Relaxed structures from a DFT study of the aqueous oxidation of the Si-Si bond of SiH3-SiH3 (a cluster model of silicon) by HO2⁻; 3 further explicit waters, multistep oxidation

They can include metastable forms and fragments. Learned potentials proposed many of the starting structures.

The reactants' complex (13 H, 5 O and 2 Si atoms, charge -1, singlet), relaxed in B3LYP-D4 in a continuum of water:
20
pbc="F F F"
Si -0.292 0.691 -2.352
Si -1.142 2.071 -0.669
O -0.453 -0.551 0.12
O -1.602 -1.448 0.046
O 1.643 -2.046 -0.065
O 2.222 -1.292 2.578
O -0.231 0.086 2.628
H -1.117 -0.531 -2.556
H 1.127 0.321 -2.123
H -0.317 1.398 -3.672
H -2.412 1.55 -0.104
H -1.462 3.427 -1.216
H -0.154 2.298 0.416
H -1.831 -1.419 -0.9
H 2.203 -1.658 -0.753
H 0.806 -1.458 -0.043
H 1.402 -0.763 2.708
H 2.139 -1.598 1.647
H -0.166 1.051 2.667
H -0.364 -0.129 1.641

The products' complex (13 H, 5 O and 2 Si atoms, charge -1, singlet), relaxed in B3LYP-D4 in a continuum of water:
20
pbc="F F F"
Si -1.868 1.797 0.244
Si 0.614 -1.435 2.23
O -0.237 -1.444 0.822
O 0.903 -2.215 -1.647
O -0.713 0.788 -0.262
O -0.241 0.104 -2.766
O 1.884 1.391 -0.033
H -1.317 3.103 0.722
H -2.851 2.125 -0.833
H -2.655 1.229 1.381
H 2.08 -1.382 1.988
H 0.308 -2.688 2.963
H 0.238 -0.268 3.072
H 0.564 -1.438 -2.144
H -0.463 -0.526 0.392
H 0.555 -2.063 -0.742
H 0.418 0.728 -3.103
H -0.45 0.424 -1.837
H 0.911 1.192 -0.118
H 2.322 0.58 -0.33

An intermediate (13 H, 5 O and 2 Si atoms, charge -1, singlet), relaxed in B3LYP-D4 in a continuum of water:
20
pbc="F F F"
Si -0.741 0.102 1.769
Si -0.282 2.253 0.941
O -0.363 -0.774 0.053
O -1.322 -0.416 -0.982
O 2.091 -0.32 -0.939
O -0.553 -3.458 0.069
O 0.416 0.661 -2.884
H -0.938 0.694 3.203
H 0.381 -0.807 2.182
H -2.143 -0.405 1.66
H -1.42 3.175 1.24
H 0.02 2.411 -0.51
H 0.891 2.819 1.675
H -0.753 0.011 -1.669
H 1.218 -0.55 -0.514
H 2.509 -1.17 -1.142
H -0.472 -2.466 0.097
H -0.115 -3.76 0.878
H 0.404 1.627 -2.811
H 1.171 0.375 -2.315

An intermediate (13 H, 5 O and 2 Si atoms, charge -1, singlet), relaxed in B3LYP-D4 in a continuum of water:
20
pbc="F F F"
Si 1.294 2.531 0.441
Si 0.448 1.309 -1.379
O -1.636 0.694 0.53
O -0.546 0.055 -0.183
O 0.929 -1.167 1.703
O -0.486 -3.535 1.117
O -1.645 -2.211 -1.094
H 0.829 2.144 1.802
H 0.989 3.985 0.28
H 2.785 2.432 0.456
H -0.902 1.699 -1.9
H 1.243 2.169 -2.399
H 1.09 0.01 -1.761
H 0.39 -0.66 1.034
H -2.197 1.031 -0.193
H 0.738 -0.744 2.552
H 0.046 -2.77 1.43
H -0.931 -3.178 0.317
H -1.213 -2.445 -1.93
H -1.225 -1.346 -0.822
